Relaxed surfaces of CuInSe2 (I-42d)

Miller indices refer to the conventional cell with roughly a = 5.8 Å, c = 11.6 Å. A slab's termination, or an adsorbate's site, needn't be the most stable one. Unless it was free, the lattice is the bulk crystal's, which may come from another functional.

A (110) slab with H added as an adsorbate (4 Cu, 1 H, 4 In and 8 Se atoms), relaxed in RPBE with the first 8 atoms held:
17
Lattice="7.3096 0 0 -2.4681 6.8803 0 0 0 20.8951" pbc="T T F"
Se 3.735 2.728 5.813
Se -1.251 5.905 5.944
In 3.437 0.31 6.598
Cu 5.785 3.592 6.609
Cu 2.639 3.22 7.925
Se 0.158 2.615 8.043
In -2.434 6.815 8.144
Se 2.415 5.783 8.318
Se 3.6 2.469 10.09
Cu 3.7 0.036 10.217
In -1.177 3.309 10.312
Se -1.117 6.045 10.359
Cu 7.064 0.295 11.783
Se 2.539 5.963 12.095
Se -0.172 2.491 12.606
In 2.604 3.07 12.721
H 1.954 6.586 13.312

A (110) slab with H added as an adsorbate (4 Cu, 1 H, 4 In and 8 Se atoms), relaxed in RPBE with the first 8 atoms held:
17
Lattice="7.3096 0 0 -2.4681 6.8803 0 0 0 20.8951" pbc="T T F"
Se 3.735 2.728 5.813
Se -1.251 5.905 5.944
In 3.437 0.31 6.598
Cu 5.785 3.592 6.609
Cu 2.639 3.22 7.925
Se 0.158 2.615 8.043
In -2.434 6.815 8.144
Se 2.415 5.783 8.318
Se 3.643 2.414 10.067
In -1.152 3.331 10.31
Se -1.105 6.056 10.364
Cu 1.333 6.804 10.362
Cu 7.002 0.153 11.845
Se 2.462 6.005 12.309
In 2.538 3.358 12.41
Se -0.02 2.449 12.498
H 3.412 2.662 13.745

A (001) slab (12 Cu, 12 In and 24 Se atoms), relaxed in r2SCAN+rVV10 with the first 28 atoms held:
48
Lattice="8.1647 0 0 0 8.1647 0 0 0 31.7684" pbc="T T F"
Se 3.958 1.917 11.527
Se 0.125 2.166 11.527
Se 8.04 5.999 11.527
Se 4.207 6.248 11.527
In 0 0 12.979
Cu 4.082 0 12.979
Cu 0 4.082 12.979
In 4.082 4.082 12.979
Se 5.999 0.125 14.432
Se 6.248 3.958 14.432
Se 1.917 4.207 14.432
Se 2.166 8.04 14.432
In 2.041 2.041 15.884
Cu 6.124 2.041 15.884
Cu 2.041 6.124 15.884
In 6.124 6.124 15.884
Se 8.04 1.917 17.337
Se 4.207 2.166 17.337
Se 3.958 5.999 17.337
Se 0.125 6.248 17.337
Cu 0 0 18.789
In 4.082 0 18.789
In 0 4.082 18.789
Cu 4.082 4.082 18.789
Se 1.917 0.125 20.241
Se 2.166 3.958 20.241
Se 5.999 4.207 20.241
Se 6.248 8.04 20.241
In 4.083 1.396 6.808
Cu 8.056 0.101 8.401
Se 2.114 0.116 8.554
Se 2.845 3.966 8.618
Se 5.335 4.167 8.616
Se 5.851 8.042 8.592
Cu 2.114 2.103 10
Cu 6.066 5.999 10.037
In 2.093 6.131 10.034
In 6.089 2.028 10.066
In 6.201 1.945 21.714
Cu 6.131 6.148 21.748
Cu 1.927 2.104 21.806
In 1.951 6.117 21.756
Se 4.013 2.131 23.161
Se 4.089 6.646 23.192
Se 0.06 1.882 23.299
Se 8.019 6.349 23.288
Cu 7.879 4.109 23.378
In 5.179 4.384 23.493

A (213) slab (10 Cu, 10 In and 20 Se atoms), relaxed in r2SCAN+rVV10 with the first 15 atoms held:
40
Lattice="7.1004 0 0 2.3472 12.6944 0 0 0 24.9441" pbc="T T F"
Se 2.29 0.313 10.655
In 5.897 10.725 10.792
Se 5.84 2.042 11.126
Cu 0 0 11.329
Se 2.434 4.065 11.467
Cu 3.55 1.969 11.866
Se 5.984 6.275 12.069
In 7.1 3.939 12.403
Se 2.29 8.19 12.803
In 3.55 5.908 12.94
Se 5.84 9.919 13.275
Cu 7.1 7.877 13.477
Se 2.434 11.942 13.615
Cu 3.55 9.846 14.015
Se 3.637 1.457 14.218
Se 4.778 1.275 7.08
Se 1.166 3.39 7.653
In 2.607 1.487 8.409
Se 4.58 5.281 8.411
Cu 7.843 12.319 8.408
In 5.891 3.13 8.708
Se 8.149 6.903 8.801
Cu 2.338 4.951 9.172
Se 4.844 8.932 9.266
Cu 5.931 6.76 9.671
Se 8.403 10.95 10.086
In 2.449 8.501 10.164
In 7.103 11.843 14.543
Cu 4.811 3.284 15.04
Se 7.14 3.325 14.963
In 1.239 0.965 15.279
Cu 1.315 5.23 15.499
Se 3.63 5.233 15.455
Se 7.071 7.095 15.784
Se 3.892 9.102 16.312
In 8.464 9.115 16.452
Cu 4.775 11.152 17.054
Se 7.143 11.236 17.082
Se 1.143 0.227 17.667
In 4.853 6.681 17.654
